Relaxed structures from a DFT study of the bcc Mo(110) / 3.6 O atoms per nm² / bcc Mo(110) junction

They can include metastable forms and reference structures, such as a clean host or a free molecule. Learned potentials proposed many of the starting structures, and made any amorphous part.

The stack (Mo79O2), relaxed in r2SCAN under constraints:
81
Lattice="7.7178 0 0 2.5726 7.2764 0 0 0 34" pbc="T T F"
Mo 3.859 0 6.5
Mo 1.286 0.91 6.5
Mo 6.432 1.819 6.5
Mo 3.859 2.729 6.5
Mo 1.286 3.638 6.5
Mo 6.432 4.548 6.5
Mo 3.859 5.457 6.5
Mo 9.004 6.367 6.5
Mo 0 0 8.728
Mo 5.145 0.91 8.728
Mo 2.573 1.819 8.728
Mo 7.718 2.729 8.728
Mo 5.145 3.638 8.728
Mo 2.573 4.548 8.728
Mo 7.718 5.457 8.728
Mo 5.145 6.367 8.728
Mo 3.859 5.457 10.932
Mo 3.872 0.009 10.957
Mo 1.288 0.917 10.952
Mo 6.432 1.819 10.979
Mo 3.858 2.722 10.952
Mo 8.991 3.629 10.957
Mo 6.439 4.547 10.952
Mo 8.997 6.368 10.952
Mo 5.121 3.674 13.135
Mo 2.597 7.241 13.135
Mo 5.188 0.94 13.223
Mo 2.573 1.819 13.178
Mo 7.675 2.698 13.223
Mo 2.57 4.546 13.168
Mo 7.718 5.457 13.178
Mo 5.148 6.369 13.168
Mo 1.215 0.92 15.387
O 5.38 1.076 15.389
O 7.483 2.562 15.389
Mo 3.93 2.718 15.387
Mo 1.427 3.741 15.385
Mo 6.416 4.474 15.387
Mo 3.859 5.457 15.389
Mo 9.02 6.441 15.387
Mo 6.291 7.174 15.385
Mo 5.186 0.939 17.551
Mo 2.573 1.819 17.594
Mo 7.677 2.7 17.551
Mo 5.125 3.669 17.638
Mo 2.57 4.546 17.608
Mo 7.718 5.458 17.594
Mo 5.148 6.369 17.608
Mo 2.593 7.246 17.638
Mo 3.87 0.008 19.815
Mo 1.288 0.917 19.82
Mo 6.432 1.819 19.798
Mo 3.858 2.722 19.82
Mo 8.993 3.631 19.815
Mo 6.439 4.547 19.819
Mo 3.859 5.458 19.838
Mo 8.997 6.368 19.819
Mo 7.715 0.006 22.05
Mo 5.145 0.909 22.047
Mo 2.573 1.819 22.045
Mo 7.719 2.73 22.047
Mo 5.149 3.633 22.05
Mo 2.575 4.55 22.044
Mo 7.718 5.458 22.045
Mo 5.144 6.365 22.044
Mo 3.859 0 24.275
Mo 1.287 0.91 24.275
Mo 6.432 1.819 24.275
Mo 3.859 2.729 24.275
Mo 1.287 3.639 24.275
Mo 6.432 4.548 24.275
Mo 3.859 5.458 24.275
Mo 9.005 6.367 24.275
Mo 0.001 0 26.503
Mo 5.146 0.91 26.503
Mo 2.573 1.819 26.503
Mo 7.718 2.729 26.503
Mo 5.146 3.639 26.503
Mo 2.573 4.548 26.503
Mo 7.718 5.458 26.503
Mo 5.146 6.367 26.503

The stack (Mo79O2), relaxed in r2SCAN under constraints:
81
Lattice="7.7178 0 0 2.5726 7.2764 0 0 0 34" pbc="T T F"
Mo 3.859 0 6.5
Mo 1.286 0.91 6.5
Mo 6.432 1.819 6.5
Mo 3.859 2.729 6.5
Mo 1.286 3.638 6.5
Mo 6.432 4.548 6.5
Mo 3.859 5.457 6.5
Mo 9.004 6.367 6.5
Mo 0 0 8.728
Mo 5.145 0.91 8.728
Mo 2.573 1.819 8.728
Mo 7.718 2.729 8.728
Mo 5.145 3.638 8.728
Mo 2.573 4.548 8.728
Mo 7.718 5.457 8.728
Mo 5.145 6.367 8.728
Mo 3.856 5.462 10.949
Mo 1.288 0.906 10.958
Mo 6.432 1.819 10.954
Mo 3.858 2.73 10.956
Mo 1.289 3.639 10.959
Mo 6.431 4.548 10.957
Mo 9.007 6.364 10.958
Mo 6.43 7.274 10.959
Mo 5.147 0.899 13.182
Mo 2.57 1.804 13.202
Mo 7.729 2.724 13.184
Mo 5.131 3.656 13.154
Mo 2.574 4.543 13.193
Mo 7.732 5.454 13.202
Mo 5.151 6.366 13.193
Mo 2.578 7.269 13.19
Mo 6.382 1.89 15.284
Mo 3.863 2.704 15.419
Mo 1.306 3.629 15.436
Mo 6.453 4.536 15.419
Mo 3.894 5.405 15.384
Mo 6.434 7.254 15.435
Mo 1.288 0.85 15.486
Mo 9.056 6.346 15.483
O 7.218 0.707 16.714
Mo 2.666 1.798 17.642
Mo 5.185 3.58 17.641
Mo 2.597 4.56 17.633
Mo 7.704 5.361 17.642
Mo 5.125 6.346 17.633
Mo 5.245 0.819 17.654
Mo 7.769 2.602 17.654
O 3.152 6.452 18.573
Mo 1.312 0.811 19.809
Mo 9.085 6.311 19.806
Mo 6.477 1.752 19.902
Mo 3.915 2.624 19.87
Mo 1.344 3.529 19.85
Mo 6.508 4.458 19.87
Mo 6.51 7.183 19.851
Mo 3.99 5.268 20
Mo 5.22 0.791 22.1
Mo 2.641 1.706 22.086
Mo 7.799 2.615 22.1
Mo 5.24 3.503 22.133
Mo 2.644 4.436 22.106
Mo 7.8 5.353 22.086
Mo 5.223 6.259 22.108
Mo 2.651 7.164 22.103
Mo 1.367 0.791 24.331
Mo 6.512 1.701 24.331
Mo 3.94 2.611 24.331
Mo 1.367 3.52 24.331
Mo 6.512 4.43 24.331
Mo 3.94 5.339 24.331
Mo 9.085 6.249 24.331
Mo 6.512 7.158 24.331
Mo 5.226 0.791 26.559
Mo 2.653 1.701 26.559
Mo 7.799 2.611 26.559
Mo 5.226 3.52 26.559
Mo 2.653 4.43 26.559
Mo 7.799 5.339 26.559
Mo 5.226 6.249 26.559
Mo 2.653 7.158 26.559

The stack (Mo80O2), relaxed in r2SCAN under constraints:
82
Lattice="7.7178 0 0 2.5726 7.2764 0 0 0 34" pbc="T T F"
Mo 3.859 0 6.5
Mo 1.286 0.91 6.5
Mo 6.432 1.819 6.5
Mo 3.859 2.729 6.5
Mo 1.286 3.638 6.5
Mo 6.432 4.548 6.5
Mo 3.859 5.457 6.5
Mo 9.004 6.367 6.5
Mo 0 0 8.728
Mo 5.145 0.91 8.728
Mo 2.573 1.819 8.728
Mo 7.718 2.729 8.728
Mo 5.145 3.638 8.728
Mo 2.573 4.548 8.728
Mo 7.718 5.457 8.728
Mo 5.145 6.367 8.728
Mo 3.833 2.751 10.94
Mo 6.414 4.579 10.945
Mo 1.296 0.894 10.97
Mo 6.438 1.809 10.953
Mo 1.303 3.633 10.958
Mo 3.882 5.427 10.963
Mo 9.014 6.353 10.973
Mo 6.43 7.261 10.955
Mo 5.006 1.006 13.067
Mo 7.67 2.886 13.067
Mo 2.614 1.752 13.237
Mo 7.767 5.401 13.234
Mo 2.679 7.133 13.153
Mo 5.165 3.611 13.253
Mo 2.606 4.47 13.265
Mo 5.201 6.308 13.269
O 6.162 0.111 14.403
O 8.116 1.506 14.415
Mo 3.927 2.603 15.562
Mo 1.361 3.515 15.596
Mo 6.519 4.438 15.565
Mo 3.962 5.297 15.574
Mo 6.507 7.158 15.594
Mo 6.449 1.773 15.67
Mo 1.543 0.629 15.772
Mo 9.176 6.028 15.774
Mo 5.254 0.74 17.855
Mo 2.698 1.653 17.874
Mo 7.829 2.56 17.852
Mo 5.246 3.485 17.859
Mo 2.712 4.329 17.888
Mo 7.821 5.279 17.87
Mo 5.292 6.156 17.891
Mo 2.691 7.099 17.874
Mo 1.412 0.727 20.096
Mo 6.55 1.639 20.09
Mo 3.991 2.542 20.103
Mo 1.407 3.458 20.1
Mo 6.555 4.354 20.104
Mo 3.978 5.277 20.105
Mo 9.126 6.18 20.096
Mo 6.551 7.094 20.101
Mo 5.272 0.721 22.332
Mo 2.696 1.635 22.329
Mo 7.844 2.539 22.333
Mo 5.27 3.453 22.323
Mo 2.696 4.36 22.328
Mo 7.841 5.273 22.329
Mo 5.27 6.18 22.328
Mo 2.693 7.095 22.329
Mo 1.411 0.722 24.558
Mo 6.556 1.632 24.558
Mo 3.984 2.542 24.558
Mo 1.411 3.451 24.558
Mo 6.556 4.361 24.558
Mo 3.984 5.27 24.558
Mo 9.129 6.18 24.558
Mo 6.556 7.089 24.558
Mo 5.27 0.722 26.786
Mo 2.698 1.632 26.786
Mo 7.843 2.542 26.786
Mo 5.27 3.451 26.786
Mo 2.698 4.361 26.786
Mo 7.843 5.27 26.786
Mo 5.27 6.18 26.786
Mo 2.698 7.089 26.786

The stack (Mo80O2), relaxed in r2SCAN under constraints:
82
Lattice="7.7178 0 0 2.5726 7.2764 0 0 0 34" pbc="T T F"
Mo 3.859 0 6.5
Mo 1.286 0.91 6.5
Mo 6.432 1.819 6.5
Mo 3.859 2.729 6.5
Mo 1.286 3.638 6.5
Mo 6.432 4.548 6.5
Mo 3.859 5.457 6.5
Mo 9.004 6.367 6.5
Mo 0 0 8.728
Mo 5.145 0.91 8.728
Mo 2.573 1.819 8.728
Mo 7.718 2.729 8.728
Mo 5.145 3.638 8.728
Mo 2.573 4.548 8.728
Mo 7.718 5.457 8.728
Mo 5.145 6.367 8.728
Mo 6.429 4.552 10.95
Mo 3.863 0.001 10.957
Mo 1.283 0.912 10.965
Mo 6.442 1.817 10.952
Mo 3.857 2.733 10.956
Mo 1.288 3.629 10.951
Mo 3.86 5.455 10.958
Mo 9.001 6.369 10.955
Mo 7.708 0.015 13.201
Mo 5.148 0.925 13.184
Mo 2.562 1.833 13.205
Mo 7.695 2.76 13.195
Mo 5.163 3.601 13.169
Mo 2.557 4.553 13.187
Mo 7.747 5.431 13.165
Mo 5.143 6.371 13.185
Mo 3.909 5.298 15.284
Mo 6.571 7.177 15.284
Mo 1.188 1.045 15.38
Mo 6.382 1.876 15.497
Mo 3.817 2.785 15.461
Mo 8.971 3.708 15.494
Mo 6.415 4.57 15.482
Mo 8.964 6.427 15.464
O 2.851 0.784 16.636
O 3.46 6.668 16.642
Mo 5.066 1.024 17.816
Mo 7.615 2.882 17.798
Mo 5.06 3.744 17.785
Mo 2.495 4.667 17.819
Mo 7.648 5.576 17.783
Mo 5.124 6.407 17.899
Mo 7.459 0.275 17.995
Mo 2.403 2.154 17.995
Mo 3.749 0.161 20.078
Mo 1.169 1.081 20.095
Mo 6.282 2.021 20.115
Mo 3.755 2.899 20.092
Mo 8.866 3.851 20.111
Mo 6.334 4.692 20.085
Mo 3.75 5.62 20.075
Mo 8.881 6.528 20.096
Mo 7.592 0.177 22.322
Mo 5.027 1.086 22.325
Mo 2.45 1.999 22.322
Mo 7.599 2.903 22.33
Mo 5.022 3.825 22.328
Mo 2.453 4.721 22.324
Mo 7.586 5.638 22.328
Mo 5.027 6.542 22.315
Mo 3.734 0.182 24.552
Mo 1.162 1.091 24.552
Mo 6.307 2.001 24.552
Mo 3.734 2.91 24.552
Mo 8.88 3.82 24.552
Mo 6.307 4.729 24.552
Mo 3.734 5.639 24.552
Mo 8.88 6.548 24.552
Mo 7.593 0.182 26.78
Mo 5.021 1.091 26.78
Mo 2.448 2.001 26.78
Mo 7.593 2.91 26.78
Mo 5.021 3.82 26.78
Mo 2.448 4.729 26.78
Mo 7.593 5.639 26.78
Mo 5.021 6.548 26.78

The stack (Mo80O2), relaxed in r2SCAN under constraints:
82
Lattice="7.7178 0 0 2.5726 7.2764 0 0 0 34" pbc="T T F"
Mo 3.859 0 6.5
Mo 1.286 0.91 6.5
Mo 6.432 1.819 6.5
Mo 3.859 2.729 6.5
Mo 1.286 3.638 6.5
Mo 6.432 4.548 6.5
Mo 3.859 5.457 6.5
Mo 9.004 6.367 6.5
Mo 0 0 8.728
Mo 5.145 0.91 8.728
Mo 2.573 1.819 8.728
Mo 7.718 2.729 8.728
Mo 5.145 3.638 8.728
Mo 2.573 4.548 8.728
Mo 7.718 5.457 8.728
Mo 5.145 6.367 8.728
Mo 1.294 0.9 10.95
Mo 6.439 4.538 10.95
Mo 3.857 0.005 10.958
Mo 6.426 1.823 10.959
Mo 3.857 2.733 10.96
Mo 9.002 3.643 10.958
Mo 3.853 5.461 10.959
Mo 9.003 6.371 10.96
Mo 7.737 2.701 13.139
Mo 5.164 6.34 13.139
Mo 7.703 0.013 13.192
Mo 5.132 0.926 13.23
Mo 2.565 1.837 13.191
Mo 5.13 3.651 13.192
Mo 2.559 4.564 13.23
Mo 7.711 5.475 13.191
Mo 1.35 0.822 15.247
Mo 6.495 4.46 15.247
Mo 3.825 0.088 15.481
Mo 6.357 1.879 15.485
Mo 3.828 2.775 15.457
Mo 8.97 3.726 15.481
Mo 3.784 5.517 15.485
Mo 8.973 6.413 15.457
O 8.247 1.983 16.644
O 5.675 5.621 16.644
Mo 7.523 0.236 17.808
Mo 4.947 1.188 17.832
Mo 2.418 2.084 17.804
Mo 4.95 3.874 17.808
Mo 2.374 4.826 17.832
Mo 7.563 5.722 17.804
Mo 7.424 3.141 18.042
Mo 4.852 6.779 18.042
Mo 3.645 0.311 20.096
Mo 1.038 1.261 20.149
Mo 6.209 2.126 20.098
Mo 3.643 3.036 20.058
Mo 8.79 3.949 20.096
Mo 6.184 4.899 20.149
Mo 3.637 5.764 20.098
Mo 8.788 6.675 20.058
Mo 7.491 0.319 22.331
Mo 4.917 1.229 22.329
Mo 2.349 2.14 22.329
Mo 7.481 3.062 22.339
Mo 4.918 3.957 22.331
Mo 2.345 4.868 22.329
Mo 7.495 5.778 22.329
Mo 4.909 6.701 22.339
Mo 3.63 0.324 24.56
Mo 1.057 1.234 24.56
Mo 6.202 2.143 24.56
Mo 3.63 3.053 24.56
Mo 8.775 3.962 24.56
Mo 6.202 4.872 24.56
Mo 3.63 5.781 24.56
Mo 8.775 6.691 24.56
Mo 7.489 0.324 26.788
Mo 4.916 1.234 26.788
Mo 2.344 2.143 26.788
Mo 7.489 3.053 26.788
Mo 4.916 3.962 26.788
Mo 2.344 4.872 26.788
Mo 7.489 5.781 26.788
Mo 4.916 6.691 26.788

The stack (Mo79O2), relaxed in r2SCAN under constraints:
81
Lattice="7.7178 0 0 2.5726 7.2764 0 0 0 34" pbc="T T F"
Mo 3.859 0 6.5
Mo 1.286 0.91 6.5
Mo 6.432 1.819 6.5
Mo 3.859 2.729 6.5
Mo 1.286 3.638 6.5
Mo 6.432 4.548 6.5
Mo 3.859 5.457 6.5
Mo 9.004 6.367 6.5
Mo 0 0 8.728
Mo 5.145 0.91 8.728
Mo 2.573 1.819 8.728
Mo 7.718 2.729 8.728
Mo 5.145 3.638 8.728
Mo 2.573 4.548 8.728
Mo 7.718 5.457 8.728
Mo 5.145 6.367 8.728
Mo 1.284 0.923 10.949
Mo 3.862 0.002 10.96
Mo 6.434 1.816 10.957
Mo 3.864 2.726 10.959
Mo 1.292 3.634 10.966
Mo 6.437 4.552 10.95
Mo 3.858 5.456 10.95
Mo 9.015 6.372 10.957
Mo 5.125 6.413 13.127
Mo 5.163 0.908 13.218
Mo 2.586 1.815 13.219
Mo 7.732 2.717 13.178
Mo 5.134 3.621 13.177
Mo 2.583 4.533 13.205
Mo 7.722 5.447 13.185
Mo 2.574 7.267 13.193
Mo 6.328 4.687 15.21
Mo 1.332 0.853 15.433
Mo 6.508 1.781 15.431
Mo 3.873 5.449 15.402
Mo 9.037 6.346 15.437
Mo 6.471 7.257 15.435
Mo 3.918 2.718 15.488
Mo 1.317 3.6 15.474
O 7.194 3.581 16.558
Mo 5.247 0.829 17.71
Mo 2.55 1.569 17.703
O 4.203 2.78 17.663
Mo 2.76 4.413 17.702
Mo 7.782 5.333 17.686
Mo 5.205 6.246 17.677
Mo 2.608 7.098 17.703
Mo 7.877 2.416 17.955
Mo 4.031 2.611 19.873
Mo 1.422 3.486 19.946
Mo 4.006 5.331 19.938
Mo 9.121 6.206 19.918
Mo 6.555 7.12 19.921
Mo 1.451 0.711 20.009
Mo 6.581 1.653 19.995
Mo 6.557 4.41 19.96
Mo 5.27 0.748 22.166
Mo 2.719 1.665 22.161
Mo 7.861 2.565 22.185
Mo 5.267 3.477 22.158
Mo 2.71 4.388 22.162
Mo 7.84 5.292 22.155
Mo 5.284 6.202 22.186
Mo 2.702 7.106 22.182
Mo 1.422 0.748 24.398
Mo 6.567 1.658 24.398
Mo 3.995 2.567 24.398
Mo 1.422 3.477 24.398
Mo 6.567 4.386 24.398
Mo 3.995 5.296 24.398
Mo 9.14 6.205 24.398
Mo 6.567 7.115 24.398
Mo 5.281 0.748 26.626
Mo 2.709 1.658 26.626
Mo 7.854 2.567 26.626
Mo 5.281 3.477 26.626
Mo 2.709 4.386 26.626
Mo 7.854 5.296 26.626
Mo 5.281 6.205 26.626
Mo 2.709 7.115 26.626

The stack (Mo80O2), relaxed in r2SCAN under constraints:
82
Lattice="7.7178 0 0 2.5726 7.2764 0 0 0 34" pbc="T T F"
Mo 3.859 0 6.5
Mo 1.286 0.91 6.5
Mo 6.432 1.819 6.5
Mo 3.859 2.729 6.5
Mo 1.286 3.638 6.5
Mo 6.432 4.548 6.5
Mo 3.859 5.457 6.5
Mo 9.004 6.367 6.5
Mo 0 0 8.728
Mo 5.145 0.91 8.728
Mo 2.573 1.819 8.728
Mo 7.718 2.729 8.728
Mo 5.145 3.638 8.728
Mo 2.573 4.548 8.728
Mo 7.718 5.457 8.728
Mo 5.145 6.367 8.728
Mo 3.868 0.006 10.937
Mo 6.46 4.511 10.916
Mo 3.842 5.456 10.935
Mo 1.281 0.92 10.969
Mo 6.419 1.823 10.977
Mo 3.847 2.734 10.976
Mo 8.987 3.643 10.958
Mo 9.011 6.369 10.974
Mo 5.252 6.263 12.98
Mo 5.139 0.935 13.149
Mo 7.641 0.019 13.23
Mo 2.562 1.902 13.211
Mo 7.721 2.778 13.235
Mo 5.11 3.65 13.224
Mo 2.548 4.537 13.218
Mo 7.717 5.479 13.214
O 4.214 7.053 14.47
Mo 6.059 7.153 15.397
Mo 6.538 2.072 15.463
Mo 3.783 2.788 15.529
Mo 8.982 3.781 15.546
Mo 6.372 4.607 15.501
Mo 8.865 6.465 15.547
Mo 3.701 5.428 15.584
Mo 1.121 1.192 15.76
O 5.027 0.906 15.931
Mo 7.626 0.104 17.844
Mo 5.041 3.753 17.823
Mo 2.457 4.655 17.824
Mo 7.598 5.538 17.822
Mo 5.028 6.468 17.84
Mo 5.03 1.019 17.93
Mo 2.452 1.95 17.86
Mo 7.583 2.885 17.875
Mo 3.748 0.114 20.077
Mo 1.172 1.028 20.077
Mo 6.325 1.934 20.081
Mo 3.745 2.852 20.079
Mo 8.895 3.759 20.075
Mo 6.312 4.67 20.072
Mo 3.751 5.572 20.064
Mo 8.891 6.471 20.069
Mo 7.607 0.116 22.3
Mo 5.035 1.024 22.307
Mo 2.464 1.932 22.303
Mo 7.611 2.849 22.304
Mo 5.036 3.751 22.297
Mo 2.463 4.667 22.306
Mo 7.605 5.576 22.299
Mo 5.029 6.482 22.306
Mo 3.751 0.116 24.531
Mo 1.178 1.025 24.531
Mo 6.323 1.935 24.531
Mo 3.751 2.844 24.531
Mo 8.896 3.754 24.531
Mo 6.323 4.663 24.531
Mo 3.751 5.573 24.531
Mo 8.896 6.483 24.531
Mo 7.609 0.116 26.759
Mo 5.037 1.025 26.759
Mo 2.464 1.935 26.759
Mo 7.609 2.844 26.759
Mo 5.037 3.754 26.759
Mo 2.464 4.663 26.759
Mo 7.609 5.573 26.759
Mo 5.037 6.483 26.759

The stack (Mo79O2), relaxed in r2SCAN under constraints:
81
Lattice="7.7178 0 0 2.5726 7.2764 0 0 0 34" pbc="T T F"
Mo 3.859 0 6.5
Mo 1.286 0.91 6.5
Mo 6.432 1.819 6.5
Mo 3.859 2.729 6.5
Mo 1.286 3.638 6.5
Mo 6.432 4.548 6.5
Mo 3.859 5.457 6.5
Mo 9.004 6.367 6.5
Mo 0 0 8.728
Mo 5.145 0.91 8.728
Mo 2.573 1.819 8.728
Mo 7.718 2.729 8.728
Mo 5.145 3.638 8.728
Mo 2.573 4.548 8.728
Mo 7.718 5.457 8.728
Mo 5.145 6.367 8.728
Mo 3.858 2.731 10.949
Mo 3.862 0 10.955
Mo 1.28 0.908 10.953
Mo 6.442 1.815 10.959
Mo 8.999 3.649 10.952
Mo 6.439 4.546 10.962
Mo 3.859 5.458 10.961
Mo 9.009 6.366 10.958
Mo 2.544 1.842 13.136
Mo 5.163 0.905 13.172
Mo 7.722 2.703 13.227
Mo 5.166 3.621 13.184
Mo 2.563 4.553 13.175
Mo 7.73 5.44 13.199
Mo 5.154 6.357 13.181
Mo 2.571 7.259 13.224
Mo 3.819 0.143 15.252
Mo 3.847 2.79 15.31
Mo 3.893 5.418 15.418
Mo 1.3 0.85 15.455
Mo 6.475 1.722 15.52
Mo 1.336 3.551 15.452
Mo 6.475 4.49 15.469
Mo 9.071 6.263 15.502
O 7.094 6.166 16.573
O 4.693 1.552 16.728
Mo 2.773 1.641 17.723
Mo 5.273 3.373 17.736
Mo 2.737 4.372 17.731
Mo 5.265 6.156 17.735
Mo 2.729 7.102 17.736
Mo 7.884 2.531 17.756
Mo 7.999 5.117 17.954
Mo 1.469 0.695 19.943
Mo 6.605 1.596 19.968
Mo 4.048 2.489 19.985
Mo 1.501 3.366 20.022
Mo 6.593 4.317 19.973
Mo 4.033 5.232 19.961
Mo 9.187 6.153 19.991
Mo 6.602 7.054 19.98
Mo 5.329 0.679 22.204
Mo 2.758 1.577 22.213
Mo 7.895 2.494 22.191
Mo 5.324 3.41 22.209
Mo 2.759 4.314 22.205
Mo 7.907 5.217 22.213
Mo 5.332 6.143 22.184
Mo 2.761 7.043 22.206
Mo 1.472 0.676 24.43
Mo 6.617 1.586 24.43
Mo 4.045 2.496 24.43
Mo 1.472 3.405 24.43
Mo 6.617 4.315 24.43
Mo 4.045 5.224 24.43
Mo 9.19 6.134 24.43
Mo 6.617 7.043 24.43
Mo 5.331 0.676 26.658
Mo 2.758 1.586 26.658
Mo 7.903 2.496 26.658
Mo 5.331 3.405 26.658
Mo 2.758 4.315 26.658
Mo 7.903 5.224 26.658
Mo 5.331 6.134 26.658
Mo 2.758 7.043 26.658

The stack (Mo79O2), relaxed in r2SCAN under constraints:
81
Lattice="7.7178 0 0 2.5726 7.2764 0 0 0 34" pbc="T T F"
Mo 3.859 0 6.5
Mo 1.286 0.91 6.5
Mo 6.432 1.819 6.5
Mo 3.859 2.729 6.5
Mo 1.286 3.638 6.5
Mo 6.432 4.548 6.5
Mo 3.859 5.457 6.5
Mo 9.004 6.367 6.5
Mo 0 0 8.728
Mo 5.145 0.91 8.728
Mo 2.573 1.819 8.728
Mo 7.718 2.729 8.728
Mo 5.145 3.638 8.728
Mo 2.573 4.548 8.728
Mo 7.718 5.457 8.728
Mo 5.145 6.367 8.728
Mo 1.289 0.915 10.947
Mo 8.997 6.366 10.947
Mo 6.428 1.825 10.953
Mo 3.864 2.732 10.951
Mo 1.297 3.639 10.971
Mo 6.425 4.545 10.952
Mo 3.866 5.45 10.957
Mo 6.427 7.269 10.97
Mo 2.579 7.266 13.147
Mo 5.126 0.93 13.155
Mo 2.592 1.817 13.186
Mo 7.706 2.754 13.155
Mo 5.145 3.636 13.24
Mo 2.592 4.527 13.194
Mo 7.711 5.439 13.186
Mo 5.159 6.345 13.196
Mo 1.25 1.018 15.233
Mo 8.916 6.437 15.233
Mo 6.473 1.758 15.443
Mo 1.369 3.572 15.443
Mo 6.462 7.177 15.444
Mo 3.94 2.632 15.481
Mo 6.49 4.438 15.48
O 2.198 5.413 16.579
O 4.454 7.018 16.589
Mo 2.709 1.571 17.746
Mo 7.897 5.245 17.742
Mo 5.297 0.709 17.758
Mo 7.851 2.52 17.756
Mo 5.314 3.389 17.777
Mo 2.694 7.103 17.772
Mo 2.817 4.124 17.936
Mo 5.462 5.99 17.936
Mo 1.464 0.641 20.012
Mo 6.613 1.556 20.016
Mo 1.473 3.364 20.017
Mo 4.049 5.184 20.034
Mo 9.192 6.106 20.013
Mo 6.624 7.004 20.02
Mo 4.063 2.415 20.056
Mo 6.656 4.248 20.058
Mo 5.35 0.623 22.266
Mo 2.767 1.537 22.257
Mo 7.917 2.437 22.266
Mo 5.342 3.356 22.265
Mo 2.769 4.263 22.261
Mo 7.914 5.175 22.257
Mo 5.345 6.084 22.26
Mo 2.764 6.997 22.256
Mo 1.486 0.623 24.488
Mo 6.631 1.533 24.488
Mo 4.058 2.442 24.488
Mo 1.486 3.352 24.488
Mo 6.631 4.261 24.488
Mo 4.058 5.171 24.488
Mo 9.203 6.08 24.488
Mo 6.631 6.99 24.488
Mo 5.345 0.623 26.716
Mo 2.772 1.533 26.716
Mo 7.917 2.442 26.716
Mo 5.345 3.352 26.716
Mo 2.772 4.261 26.716
Mo 7.917 5.171 26.716
Mo 5.345 6.08 26.716
Mo 2.772 6.99 26.716

The stack (Mo79O2), relaxed in r2SCAN under constraints:
81
Lattice="7.7178 0 0 2.5726 7.2764 0 0 0 34" pbc="T T F"
Mo 3.859 0 6.5
Mo 1.286 0.91 6.5
Mo 6.432 1.819 6.5
Mo 3.859 2.729 6.5
Mo 1.286 3.638 6.5
Mo 6.432 4.548 6.5
Mo 3.859 5.457 6.5
Mo 9.004 6.367 6.5
Mo 0 0 8.728
Mo 5.145 0.91 8.728
Mo 2.573 1.819 8.728
Mo 7.718 2.729 8.728
Mo 5.145 3.638 8.728
Mo 2.573 4.548 8.728
Mo 7.718 5.457 8.728
Mo 5.145 6.367 8.728
Mo 3.859 2.732 10.949
Mo 1.289 0.91 10.959
Mo 6.432 1.813 10.953
Mo 1.288 3.632 10.954
Mo 6.424 4.551 10.955
Mo 3.863 5.451 10.963
Mo 9.003 6.367 10.956
Mo 6.433 7.272 10.96
Mo 5.127 0.924 13.169
Mo 2.589 1.816 13.189
Mo 7.71 2.752 13.166
Mo 5.166 3.612 13.193
Mo 2.574 4.531 13.191
Mo 7.724 5.434 13.19
Mo 5.15 6.347 13.209
Mo 2.585 7.266 13.186
Mo 1.255 1.055 15.305
Mo 8.919 6.443 15.319
Mo 6.473 1.8 15.446
Mo 3.88 5.248 15.409
Mo 6.496 7.217 15.447
Mo 3.913 2.64 15.488
Mo 1.363 3.633 15.508
Mo 6.467 4.505 15.465
O 4.105 6.859 16.59
O 2.117 5.3 16.718
Mo 5.207 0.839 17.727
Mo 7.794 2.627 17.746
Mo 5.238 3.547 17.72
Mo 2.696 1.793 17.762
Mo 7.893 5.331 17.758
Mo 2.542 7.184 17.826
Mo 5.403 6.181 17.887
Mo 3.941 2.654 19.93
Mo 1.383 0.806 19.952
Mo 6.525 1.728 19.984
Mo 1.393 3.53 19.968
Mo 6.565 4.418 19.993
Mo 3.972 5.36 19.977
Mo 9.107 6.245 20.011
Mo 6.56 7.177 19.995
Mo 5.255 0.816 22.2
Mo 2.688 1.713 22.204
Mo 7.839 2.621 22.195
Mo 5.257 3.53 22.21
Mo 2.688 4.44 22.204
Mo 7.827 5.348 22.22
Mo 5.253 6.259 22.19
Mo 2.684 7.179 22.204
Mo 1.4 0.803 24.431
Mo 6.545 1.713 24.431
Mo 3.973 2.622 24.431
Mo 1.4 3.532 24.431
Mo 6.545 4.441 24.431
Mo 3.973 5.351 24.431
Mo 9.118 6.26 24.431
Mo 6.545 7.17 24.431
Mo 5.259 0.803 26.659
Mo 2.687 1.713 26.659
Mo 7.832 2.622 26.659
Mo 5.259 3.532 26.659
Mo 2.687 4.441 26.659
Mo 7.832 5.351 26.659
Mo 5.259 6.26 26.659
Mo 2.687 7.17 26.659
